Relaxed surfaces of SnAl8O14 (C2/m)

Miller indices refer to the conventional cell with roughly a = 27.5 Å, b = 3.0 Å, c = 17.0 Å, beta = 95.8°. A slab's termination, or an adsorbate's site, needn't be the most stable one. Unless it was free, the lattice is the bulk crystal's, which may come from another functional.

A (100) slab with H2O added as an adsorbate (Al48H2O85Sn6), relaxed in r2SCAN with the first 42 atoms held:
141
Lattice="5.9212 0 0 0 17.0227 0 0 0 26.373" pbc="T T F"
O 2.959 14.33 5.919
O 5.919 14.33 5.919
O 2.958 16.797 5.867
O 5.919 16.797 5.867
O 2.959 3.002 5.982
O 5.919 3.002 5.982
O 2.959 5.458 5.969
O 5.92 5.458 5.969
O 2.959 8.66 5.983
O 5.919 8.66 5.983
O 2.959 11.117 5.974
O 5.919 11.117 5.974
Al 1.478 15.563 6.11
Al 4.439 15.563 6.11
Al 1.478 4.218 6.206
Al 4.439 4.218 6.206
Al 1.479 9.913 6.201
Al 4.439 9.914 6.201
Al 2.959 1.353 6.735
Al 5.919 1.353 6.735
Al 2.959 7.058 6.772
Al 5.919 7.058 6.772
Al 2.959 12.744 6.789
Al 5.919 12.744 6.789
O 1.478 1.333 7.719
O 4.439 1.333 7.719
O 1.479 7.04 7.791
O 4.439 7.04 7.791
O 1.478 12.719 7.766
O 4.439 12.719 7.766
O 1.478 15.604 7.909
O 4.439 15.604 7.908
O 1.478 4.267 8.019
O 4.439 4.267 8.019
O 1.478 9.899 8.014
O 4.439 9.899 8.014
Al 2.959 15.544 8.835
Al 5.919 15.545 8.836
Al 2.959 4.127 8.944
Al 5.919 4.127 8.944
Al 2.959 10.009 8.935
Al 5.919 10.009 8.935
Al 1.478 1.447 9.644
Al 4.439 1.447 9.643
O 2.959 2.558 9.636
O 5.919 2.558 9.636
O 2.959 14.035 9.661
O 5.919 14.035 9.661
O 2.958 0.019 9.781
O 5.918 0.019 9.781
O 2.959 8.469 9.819
O 5.919 8.469 9.819
O 2.959 11.487 9.833
O 5.919 11.487 9.833
Al 1.479 12.919 9.752
Al 4.439 12.918 9.753
Sn 1.479 7.115 9.919
Sn 4.439 7.114 9.919
O 2.959 5.607 9.952
O 5.92 5.607 9.952
O 1.478 1.291 11.54
O 4.438 1.29 11.541
O 1.478 12.651 11.57
O 4.439 12.65 11.571
Al 2.958 11.552 11.74
Al 5.92 11.552 11.74
O 1.479 6.762 11.856
O 4.439 6.762 11.855
Sn 2.958 17.012 11.937
Sn 5.919 17.013 11.938
O 1.476 10.269 12.024
O 4.439 10.272 12.029
Al 2.959 5.478 12.134
Al 5.919 5.478 12.134
O 1.478 4.376 12.297
O 4.439 4.376 12.297
O 1.477 15.712 12.336
O 4.439 15.711 12.338
O 0.004 11.42 13.95
O 2.95 11.42 13.943
O 2.959 5.533 14.039
O 5.919 5.533 14.039
Sn 1.478 9.911 13.96
Sn 4.438 9.918 13.963
Al 1.478 4.101 14.115
Al 4.439 4.101 14.115
O 2.96 8.556 14.054
O 5.918 8.556 14.055
O 0.001 16.994 14.09
O 2.956 16.995 14.089
O 2.958 2.984 14.207
O 5.919 2.983 14.207
Al 1.477 15.564 14.234
Al 4.437 15.554 14.231
O 0.002 14.449 14.258
O 2.951 14.45 14.252
Al 2.959 7.014 14.931
Al 5.919 7.014 14.932
Al 2.958 1.472 15.031
Al 5.919 1.472 15.032
Al 0.011 12.889 14.982
Al 2.939 12.89 14.973
O 1.478 7.12 15.856
O 4.439 7.118 15.858
O 4.432 12.749 15.869
O 1.479 12.756 15.936
O 1.478 1.416 15.961
O 4.438 1.418 15.961
O 1.478 4.299 16.105
O 4.439 4.299 16.105
O 1.482 9.974 16.092
O 4.439 9.965 16.08
O 4.436 15.701 16.14
O 1.48 15.692 16.157
Al 2.958 4.274 17.08
Al 5.919 4.274 17.08
Al 2.965 9.958 17.102
Al 5.917 9.958 17.099
Al 2.964 15.671 17.131
Al 5.913 15.669 17.127
Al 1.479 7.103 17.667
Al 4.439 7.102 17.668
Al 4.443 12.8 17.669
Al 1.478 1.457 17.757
Al 4.439 1.458 17.757
Al 1.45 12.803 17.805
O 2.959 5.899 17.9
O 5.92 5.9 17.9
O 2.959 8.355 17.898
O 5.92 8.356 17.895
O 2.991 11.537 17.937
O 5.89 11.543 17.91
O 2.989 14.042 17.918
O 5.887 14.037 17.887
O 2.959 0.224 18.01
O 5.917 0.223 18.006
O 2.958 2.691 17.954
O 5.919 2.691 17.954
O 1.543 12.798 19.837
H 2.073 12.006 20.006
H 2.139 13.543 20.005

A (100) slab with H2O added as an adsorbate (Al48H2O85Sn6), relaxed in r2SCAN with the first 42 atoms held:
141
Lattice="5.9212 0 0 0 17.0227 0 0 0 26.373" pbc="T T F"
O 2.959 14.33 5.919
O 5.919 14.33 5.919
O 2.958 16.797 5.867
O 5.919 16.797 5.867
O 2.959 3.002 5.982
O 5.919 3.002 5.982
O 2.959 5.458 5.969
O 5.92 5.458 5.969
O 2.959 8.66 5.983
O 5.919 8.66 5.983
O 2.959 11.117 5.974
O 5.919 11.117 5.974
Al 1.478 15.563 6.11
Al 4.439 15.563 6.11
Al 1.478 4.218 6.206
Al 4.439 4.218 6.206
Al 1.479 9.913 6.201
Al 4.439 9.914 6.201
Al 2.959 1.353 6.735
Al 5.919 1.353 6.735
Al 2.959 7.058 6.772
Al 5.919 7.058 6.772
Al 2.959 12.744 6.789
Al 5.919 12.744 6.789
O 1.478 1.333 7.719
O 4.439 1.333 7.719
O 1.479 7.04 7.791
O 4.439 7.04 7.791
O 1.478 12.719 7.766
O 4.439 12.719 7.766
O 1.478 15.604 7.909
O 4.439 15.604 7.908
O 1.478 4.267 8.019
O 4.439 4.267 8.019
O 1.478 9.899 8.014
O 4.439 9.899 8.014
Al 2.959 15.544 8.835
Al 5.919 15.545 8.836
Al 2.959 4.127 8.944
Al 5.919 4.127 8.944
Al 2.959 10.009 8.935
Al 5.919 10.009 8.935
Al 1.479 1.447 9.64
Al 4.439 1.448 9.64
O 2.959 2.558 9.633
O 5.92 2.558 9.632
O 2.959 14.035 9.663
O 5.92 14.035 9.663
O 2.958 0.021 9.783
O 5.92 0.021 9.783
O 2.959 8.467 9.819
O 5.92 8.467 9.819
O 2.959 11.487 9.83
O 5.92 11.487 9.83
Al 1.479 12.919 9.753
Al 4.439 12.919 9.754
Sn 1.479 7.113 9.921
Sn 4.439 7.113 9.921
O 2.959 5.605 9.953
O 5.92 5.605 9.953
O 1.478 1.306 11.538
O 4.44 1.307 11.537
O 1.479 12.64 11.573
O 4.439 12.64 11.573
Al 2.959 11.539 11.733
Al 5.919 11.539 11.733
Sn 2.96 0.012 11.944
Sn 5.919 0.01 11.943
O 1.478 6.753 11.856
O 4.439 6.755 11.856
O 1.48 10.251 12.008
O 4.44 10.251 12.008
Al 2.959 5.467 12.133
Al 5.919 5.467 12.133
O 1.479 4.364 12.299
O 4.439 4.365 12.294
O 1.48 15.733 12.338
O 4.439 15.728 12.328
Sn 1.479 9.897 13.943
Sn 4.44 9.896 13.942
O 2.96 11.404 13.911
O 5.92 11.404 13.911
O 2.962 5.52 14.036
O 5.917 5.521 14.034
O 2.96 8.543 14.046
O 5.92 8.543 14.046
Al 1.478 4.078 14.115
Al 4.44 4.088 14.114
O 2.971 16.999 14.102
O 5.908 16.997 14.1
O 2.965 2.966 14.22
O 5.913 2.966 14.216
O 2.962 14.456 14.226
O 5.919 14.455 14.224
Al 1.48 15.565 14.225
Al 4.441 15.571 14.224
Al 2.959 7 14.927
Al 5.919 7 14.926
Al 2.96 12.887 14.916
Al 5.92 12.887 14.915
Al 2.975 1.465 15.072
Al 5.901 1.465 15.066
O 1.478 7.115 15.849
O 4.44 7.114 15.85
O 1.48 12.743 15.841
O 4.44 12.743 15.842
O 1.474 1.404 15.963
O 4.442 1.409 16.033
O 1.478 4.303 16.088
O 4.443 4.296 16.106
O 1.479 9.97 16.072
O 4.44 9.97 16.072
O 1.48 15.663 16.133
O 4.443 15.67 16.147
Al 0.006 4.267 17.073
Al 2.955 4.267 17.068
Al 2.96 9.952 17.09
Al 5.92 9.952 17.089
Al 0.006 15.653 17.121
Al 2.957 15.654 17.12
Al 1.485 1.443 17.749
Al 1.479 7.098 17.66
Al 4.44 7.097 17.66
Al 1.48 12.79 17.654
Al 4.44 12.792 17.654
Al 4.411 1.45 17.883
O 2.93 2.696 17.943
O 0 5.895 17.898
O 2.958 5.895 17.893
O 2.96 8.352 17.883
O 5.92 8.352 17.883
O 2.96 11.55 17.895
O 5.921 11.55 17.895
O 0 14.006 17.886
O 2.96 14.006 17.883
O 0.032 0.185 18.02
O 2.932 0.192 17.995
O 0.031 2.701 17.971
O 4.524 1.44 19.917
H 5.075 0.654 20.043
H 5.115 2.187 20.085

A (100) slab with H2O added as an adsorbate (Al48H2O85Sn6), relaxed in r2SCAN with the first 42 atoms held:
141
Lattice="5.9212 0 0 0 17.0227 0 0 0 26.373" pbc="T T F"
O 2.959 14.33 5.919
O 5.919 14.33 5.919
O 2.958 16.797 5.867
O 5.919 16.797 5.867
O 2.959 3.002 5.982
O 5.919 3.002 5.982
O 2.959 5.458 5.969
O 5.92 5.458 5.969
O 2.959 8.66 5.983
O 5.919 8.66 5.983
O 2.959 11.117 5.974
O 5.919 11.117 5.974
Al 1.478 15.563 6.11
Al 4.439 15.563 6.11
Al 1.478 4.218 6.206
Al 4.439 4.218 6.206
Al 1.479 9.913 6.201
Al 4.439 9.914 6.201
Al 2.959 1.353 6.735
Al 5.919 1.353 6.735
Al 2.959 7.058 6.772
Al 5.919 7.058 6.772
Al 2.959 12.744 6.789
Al 5.919 12.744 6.789
O 1.478 1.333 7.719
O 4.439 1.333 7.719
O 1.479 7.04 7.791
O 4.439 7.04 7.791
O 1.478 12.719 7.766
O 4.439 12.719 7.766
O 1.478 15.604 7.909
O 4.439 15.604 7.908
O 1.478 4.267 8.019
O 4.439 4.267 8.019
O 1.478 9.899 8.014
O 4.439 9.899 8.014
Al 2.959 15.544 8.835
Al 5.919 15.545 8.836
Al 2.959 4.127 8.944
Al 5.919 4.127 8.944
Al 2.959 10.009 8.935
Al 5.919 10.009 8.935
Al 4.44 1.45 9.638
Al 1.479 1.451 9.638
O 2.96 2.558 9.633
O 5.92 2.558 9.634
O 2.957 14.036 9.667
O 5.917 14.036 9.666
O 2.96 0.022 9.777
O 5.92 0.022 9.778
O 0 8.467 9.816
O 2.96 8.467 9.816
O 2.954 11.486 9.834
O 5.916 11.487 9.833
Al 1.476 12.917 9.758
Al 4.437 12.916 9.758
Sn 1.48 7.112 9.918
Sn 4.441 7.113 9.92
O 0 5.609 9.951
O 2.962 5.608 9.953
O 1.481 1.301 11.535
O 4.439 1.302 11.536
O 1.474 12.634 11.577
O 4.434 12.63 11.578
Al 2.951 11.532 11.74
Al 5.915 11.531 11.738
Sn 0 0.004 11.932
O 1.48 6.78 11.86
O 4.442 6.779 11.862
Sn 2.96 17.02 11.926
O 1.465 10.241 12.013
O 4.43 10.235 12.006
Al 0.01 5.51 12.168
Al 2.965 5.509 12.167
O 1.488 4.399 12.315
O 4.45 4.406 12.336
O 1.479 15.722 12.321
O 4.442 15.722 12.322
Sn 4.425 9.869 13.936
O 2.949 11.399 13.901
O 5.903 11.4 13.907
Sn 1.461 9.895 13.951
Al 1.499 4.118 14.128
Al 4.462 4.103 14.137
O 0.025 5.549 14.082
O 2.94 5.553 14.074
O 2.929 8.535 14.083
O 5.915 8.527 14.107
O 0.005 17.001 14.083
O 2.965 16.994 14.079
O 0.027 2.989 14.215
O 2.975 2.99 14.222
O 2.957 14.455 14.221
O 5.918 14.458 14.219
Al 1.478 15.564 14.214
Al 4.438 15.565 14.215
Al 2.953 12.882 14.907
Al 5.911 12.887 14.906
Al 0.014 1.476 15.033
Al 2.972 1.466 15.026
Al 0.009 6.997 15.036
Al 2.908 7.014 15.009
O 1.47 12.752 15.834
O 4.432 12.759 15.837
O 4.407 7.108 15.886
O 1.495 1.407 15.96
O 4.451 1.406 15.958
O 1.472 7.127 16.005
O 4.412 10.008 16.049
O 1.521 4.301 16.142
O 4.473 4.274 16.086
O 1.455 9.992 16.084
O 1.479 15.682 16.133
O 4.44 15.682 16.134
Al 3.014 4.168 17.06
Al 0.021 4.298 17.095
Al 2.946 9.959 17.084
Al 5.881 10.022 17.067
Al 0 15.663 17.116
Al 2.959 15.657 17.116
Al 1.471 12.809 17.649
Al 4.454 7.144 17.675
Al 4.428 12.814 17.651
Al 1.488 1.434 17.758
Al 4.458 1.428 17.759
O 5.887 5.942 17.826
O 0.015 2.687 17.944
Al 1.309 7.282 17.914
O 2.973 8.35 17.858
O 5.811 8.465 17.907
O 2.947 11.56 17.89
O 5.902 11.592 17.893
O 2.953 14.015 17.874
O 5.916 14.029 17.876
O 0.007 0.212 17.996
O 2.967 0.194 17.998
O 2.981 2.637 17.964
O 3.223 5.699 18.05
H 2.705 5.897 18.91
O 1.657 6.81 19.622
H 2.153 7.452 20.133

A (100) slab with H2O added as an adsorbate (Al48H2O85Sn6), relaxed in r2SCAN with the first 42 atoms held:
141
Lattice="5.9212 0 0 0 17.0227 0 0 0 26.373" pbc="T T F"
O 2.959 14.33 5.919
O 5.919 14.33 5.919
O 2.958 16.797 5.867
O 5.919 16.797 5.867
O 2.959 3.002 5.982
O 5.919 3.002 5.982
O 2.959 5.458 5.969
O 5.92 5.458 5.969
O 2.959 8.66 5.983
O 5.919 8.66 5.983
O 2.959 11.117 5.974
O 5.919 11.117 5.974
Al 1.478 15.563 6.11
Al 4.439 15.563 6.11
Al 1.478 4.218 6.206
Al 4.439 4.218 6.206
Al 1.479 9.913 6.201
Al 4.439 9.914 6.201
Al 2.959 1.353 6.735
Al 5.919 1.353 6.735
Al 2.959 7.058 6.772
Al 5.919 7.058 6.772
Al 2.959 12.744 6.789
Al 5.919 12.744 6.789
O 1.478 1.333 7.719
O 4.439 1.333 7.719
O 1.479 7.04 7.791
O 4.439 7.04 7.791
O 1.478 12.719 7.766
O 4.439 12.719 7.766
O 1.478 15.604 7.909
O 4.439 15.604 7.908
O 1.478 4.267 8.019
O 4.439 4.267 8.019
O 1.478 9.899 8.014
O 4.439 9.899 8.014
Al 2.959 15.544 8.835
Al 5.919 15.545 8.836
Al 2.959 4.127 8.944
Al 5.919 4.127 8.944
Al 2.959 10.009 8.935
Al 5.919 10.009 8.935
Al 1.478 1.447 9.64
Al 4.439 1.448 9.64
O 2.958 2.558 9.632
O 5.919 2.558 9.632
O 2.959 14.035 9.662
O 5.919 14.035 9.662
O 2.958 0.021 9.783
O 5.92 0.021 9.783
O 2.959 8.468 9.818
O 5.919 8.468 9.818
O 2.959 11.488 9.83
O 5.92 11.488 9.83
Al 1.478 12.919 9.753
Al 4.439 12.919 9.753
Sn 1.478 7.114 9.92
Sn 4.439 7.114 9.92
O 2.958 5.605 9.953
O 5.92 5.605 9.953
O 1.478 1.306 11.538
O 4.439 1.308 11.537
O 1.479 12.642 11.572
O 4.439 12.642 11.572
Al 2.959 11.541 11.732
Al 5.919 11.541 11.733
Sn 2.96 0.013 11.944
Sn 5.918 0.011 11.942
O 1.478 6.755 11.855
O 4.439 6.757 11.855
O 1.479 10.254 12.008
O 4.439 10.254 12.008
Al 2.959 5.47 12.132
Al 5.919 5.469 12.131
O 1.479 4.366 12.298
O 4.439 4.367 12.293
O 1.479 15.735 12.339
O 4.438 15.73 12.329
Sn 1.479 9.9 13.943
Sn 4.439 9.9 13.943
O 2.959 11.409 13.911
O 5.92 11.408 13.911
O 2.962 5.525 14.033
O 5.916 5.525 14.032
O 2.959 8.547 14.046
O 5.92 8.547 14.046
Al 1.478 4.083 14.114
Al 4.439 4.093 14.113
O 2.97 17.002 14.102
O 5.906 17.001 14.099
O 2.965 2.971 14.22
O 5.912 2.971 14.215
O 2.961 14.46 14.228
O 5.918 14.459 14.226
Al 1.479 15.568 14.226
Al 4.44 15.574 14.225
Al 2.959 7.004 14.925
Al 5.92 7.004 14.925
Al 2.96 12.891 14.917
Al 5.92 12.891 14.916
Al 2.974 1.469 15.07
Al 5.9 1.469 15.064
O 1.479 7.119 15.848
O 4.44 7.118 15.848
O 1.479 12.748 15.842
O 4.44 12.748 15.843
O 1.473 1.408 15.961
O 4.44 1.414 16.031
O 1.477 4.31 16.084
O 4.441 4.303 16.101
O 1.479 9.975 16.072
O 4.439 9.975 16.072
O 1.478 15.669 16.135
O 4.443 15.676 16.15
Al 0.005 4.274 17.068
Al 2.954 4.274 17.064
Al 2.959 9.958 17.09
Al 5.92 9.958 17.09
Al 0.005 15.66 17.125
Al 2.955 15.66 17.121
Al 1.484 1.451 17.747
Al 1.479 7.104 17.659
Al 4.439 7.103 17.658
Al 1.479 12.795 17.655
Al 4.44 12.797 17.655
Al 4.408 1.457 17.879
O 2.928 2.705 17.939
O 0 5.9 17.894
O 2.958 5.9 17.891
O 2.959 8.357 17.883
O 5.92 8.357 17.882
O 2.959 11.556 17.896
O 5.92 11.556 17.895
O 0 14.011 17.887
O 2.959 14.012 17.884
O 0.031 0.193 18.023
O 2.929 0.201 17.994
O 0.031 2.71 17.965
O 4.526 1.488 19.904
H 5.111 0.728 20.045
H 5.086 2.266 20.039

A (100) slab with NH3 added as an adsorbate (Al48H3NO84Sn6), relaxed in r2SCAN with the first 42 atoms held:
142
Lattice="5.9212 0 0 0 17.0227 0 0 0 26.373" pbc="T T F"
O 2.959 14.33 5.919
O 5.919 14.33 5.919
O 2.958 16.797 5.867
O 5.919 16.797 5.867
O 2.959 3.002 5.982
O 5.919 3.002 5.982
O 2.959 5.458 5.969
O 5.92 5.458 5.969
O 2.959 8.66 5.983
O 5.919 8.66 5.983
O 2.959 11.117 5.974
O 5.919 11.117 5.974
Al 1.478 15.563 6.11
Al 4.439 15.563 6.11
Al 1.478 4.218 6.206
Al 4.439 4.218 6.206
Al 1.479 9.913 6.201
Al 4.439 9.914 6.201
Al 2.959 1.353 6.735
Al 5.919 1.353 6.735
Al 2.959 7.058 6.772
Al 5.919 7.058 6.772
Al 2.959 12.744 6.789
Al 5.919 12.744 6.789
O 1.478 1.333 7.719
O 4.439 1.333 7.719
O 1.479 7.04 7.791
O 4.439 7.04 7.791
O 1.478 12.719 7.766
O 4.439 12.719 7.766
O 1.478 15.604 7.909
O 4.439 15.604 7.908
O 1.478 4.267 8.019
O 4.439 4.267 8.019
O 1.478 9.899 8.014
O 4.439 9.899 8.014
Al 2.959 15.544 8.835
Al 5.919 15.545 8.836
Al 2.959 4.127 8.944
Al 5.919 4.127 8.944
Al 2.959 10.009 8.935
Al 5.919 10.009 8.935
Al 1.478 1.45 9.64
Al 4.439 1.449 9.639
O 2.959 2.558 9.634
O 5.919 2.558 9.634
O 2.959 14.036 9.666
O 5.919 14.036 9.666
O 2.959 0.02 9.78
O 5.919 0.021 9.78
O 2.958 8.468 9.817
O 5.919 8.468 9.817
O 2.958 11.487 9.833
O 5.919 11.487 9.833
Al 1.478 12.917 9.757
Al 4.439 12.916 9.758
Sn 1.478 7.113 9.919
Sn 4.439 7.114 9.92
O 2.959 5.608 9.951
O 5.919 5.608 9.951
O 1.478 1.298 11.537
O 4.439 1.299 11.537
O 1.478 12.637 11.576
O 4.439 12.634 11.577
Al 2.958 11.534 11.738
Al 5.92 11.534 11.739
Sn 5.919 -0.001 11.932
O 1.478 6.773 11.858
O 4.439 6.773 11.859
Sn 2.959 17.021 11.932
O 1.478 10.248 12.015
O 4.439 10.243 12.01
Al 2.957 5.496 12.153
Al 5.92 5.496 12.153
O 1.478 4.389 12.304
O 4.439 4.394 12.317
O 1.478 15.721 12.33
O 4.439 15.721 12.33
Sn 4.439 9.878 13.942
O 2.961 11.405 13.909
O 5.916 11.405 13.909
Sn 1.478 9.899 13.952
Al 1.478 4.109 14.12
Al 4.439 4.102 14.126
O 0.012 5.541 14.06
O 2.944 5.541 14.06
O 0.008 8.537 14.075
O 2.948 8.537 14.075
O 2.959 16.996 14.089
O 5.919 16.997 14.089
O 0 2.984 14.205
O 2.956 2.984 14.206
O 2.959 14.459 14.233
O 5.919 14.458 14.233
Al 1.478 15.568 14.224
Al 4.439 15.568 14.224
Al 2.96 12.885 14.914
Al 5.918 12.885 14.914
Al 2.958 1.474 15.03
Al 5.92 1.475 15.03
Al 0.02 7.005 14.987
Al 2.935 7.006 14.987
O 1.478 12.749 15.842
O 4.439 12.755 15.844
O 4.438 7.118 15.861
O 1.478 1.412 15.96
O 4.439 1.412 15.96
O 1.477 7.117 15.951
O 1.478 4.289 16.115
O 4.439 4.28 16.093
O 1.479 9.983 16.082
O 4.44 9.994 16.06
O 1.478 15.684 16.147
O 4.439 15.685 16.148
Al 2.965 4.272 17.077
Al 5.913 4.272 17.079
Al 2.967 9.96 17.086
Al 5.912 9.96 17.087
Al 2.959 15.664 17.129
Al 5.919 15.664 17.129
Al 4.438 7.106 17.655
Al 1.478 12.798 17.653
Al 4.439 12.8 17.654
Al 1.478 1.453 17.755
Al 4.439 1.451 17.755
Al 1.474 7.103 17.837
O 2.998 5.878 17.909
O 5.879 5.878 17.911
O 3.003 8.381 17.899
O 5.876 8.38 17.9
O 2.96 11.56 17.902
O 5.918 11.561 17.901
O 2.958 14.016 17.887
O 5.92 14.017 17.886
O 2.958 0.217 18.005
O 5.919 0.217 18.004
O 2.96 2.686 17.96
O 5.918 2.685 17.96
N 1.499 7.137 19.89
H 1.965 6.304 20.23
H 2.016 7.949 20.208
H 0.569 7.172 20.287

A (100) slab with NH3 added as an adsorbate (Al48H3NO84Sn6), relaxed in r2SCAN with the first 42 atoms held:
142
Lattice="5.9212 0 0 0 17.0227 0 0 0 26.373" pbc="T T F"
O 2.959 14.33 5.919
O 5.919 14.33 5.919
O 2.958 16.797 5.867
O 5.919 16.797 5.867
O 2.959 3.002 5.982
O 5.919 3.002 5.982
O 2.959 5.458 5.969
O 5.92 5.458 5.969
O 2.959 8.66 5.983
O 5.919 8.66 5.983
O 2.959 11.117 5.974
O 5.919 11.117 5.974
Al 1.478 15.563 6.11
Al 4.439 15.563 6.11
Al 1.478 4.218 6.206
Al 4.439 4.218 6.206
Al 1.479 9.913 6.201
Al 4.439 9.914 6.201
Al 2.959 1.353 6.735
Al 5.919 1.353 6.735
Al 2.959 7.058 6.772
Al 5.919 7.058 6.772
Al 2.959 12.744 6.789
Al 5.919 12.744 6.789
O 1.478 1.333 7.719
O 4.439 1.333 7.719
O 1.479 7.04 7.791
O 4.439 7.04 7.791
O 1.478 12.719 7.766
O 4.439 12.719 7.766
O 1.478 15.604 7.909
O 4.439 15.604 7.908
O 1.478 4.267 8.019
O 4.439 4.267 8.019
O 1.478 9.899 8.014
O 4.439 9.899 8.014
Al 2.959 15.544 8.835
Al 5.919 15.545 8.836
Al 2.959 4.127 8.944
Al 5.919 4.127 8.944
Al 2.959 10.009 8.935
Al 5.919 10.009 8.935
Al 1.478 1.448 9.64
Al 4.439 1.447 9.64
O 2.959 2.558 9.632
O 5.919 2.558 9.632
O 2.959 14.035 9.662
O 5.919 14.035 9.662
O 2.959 0.021 9.783
O 5.919 0.021 9.783
O 2.959 8.468 9.818
O 5.919 8.468 9.818
O 2.959 11.488 9.83
O 5.919 11.488 9.83
Al 1.478 12.92 9.753
Al 4.439 12.919 9.753
Sn 1.479 7.114 9.92
Sn 4.439 7.113 9.92
O 2.959 5.605 9.953
O 5.919 5.605 9.953
O 1.479 1.31 11.537
O 4.439 1.307 11.538
O 1.478 12.641 11.572
O 4.439 12.642 11.572
Al 2.959 11.54 11.732
Al 5.919 11.54 11.732
Sn 0 0.014 11.945
Sn 2.958 0.013 11.944
O 1.479 6.756 11.855
O 4.439 6.753 11.856
O 1.478 10.254 12.007
O 4.439 10.254 12.008
Al 2.959 5.468 12.132
Al 5.919 5.468 12.132
O 1.479 4.366 12.292
O 4.439 4.364 12.299
O 1.478 15.73 12.326
O 4.439 15.736 12.341
Sn 1.478 9.899 13.942
Sn 4.439 9.9 13.943
O 2.958 11.407 13.911
O 5.92 11.407 13.912
O 0.002 5.524 14.032
O 2.955 5.524 14.032
O 2.959 8.546 14.046
O 5.919 8.546 14.046
Al 1.479 4.092 14.113
Al 4.44 4.079 14.114
O 0.015 17.001 14.102
O 2.943 17.001 14.102
O 0.008 2.969 14.219
O 2.951 2.969 14.219
O 0.001 14.458 14.225
O 2.956 14.458 14.224
Al 1.478 15.575 14.224
Al 4.439 15.567 14.226
Al 2.959 7.002 14.924
Al 5.919 7.002 14.924
Al 2.958 12.89 14.915
Al 5.92 12.891 14.915
Al 0.022 1.468 15.072
Al 2.937 1.468 15.072
O 1.478 7.118 15.848
O 4.439 7.119 15.848
O 1.479 12.747 15.843
O 4.439 12.747 15.842
O 1.479 1.413 16.045
O 4.44 1.404 15.953
O 1.479 4.304 16.102
O 4.44 4.313 16.08
O 1.478 9.974 16.073
O 4.439 9.974 16.073
O 4.439 15.664 16.132
O 1.478 15.673 16.151
Al 2.966 4.27 17.064
Al 5.913 4.27 17.065
Al 2.958 9.957 17.09
Al 5.919 9.957 17.089
Al 2.965 15.661 17.122
Al 5.913 15.662 17.123
Al 4.44 1.451 17.734
Al 1.479 7.1 17.657
Al 4.439 7.102 17.658
Al 1.479 12.797 17.653
Al 4.439 12.794 17.653
Al 1.477 1.462 17.911
O 2.999 2.707 17.95
O 2.961 5.898 17.894
O 5.918 5.899 17.895
O 2.958 8.356 17.884
O 5.919 8.356 17.884
O 2.959 11.555 17.897
O 5.919 11.555 17.897
O 2.96 14.011 17.887
O 5.918 14.011 17.888
O 3.003 0.192 18.009
O 5.877 0.194 18.009
O 5.88 2.707 17.951
N 1.492 1.483 19.962
H 2.248 0.888 20.282
H 0.624 1.114 20.331
H 1.635 2.419 20.323
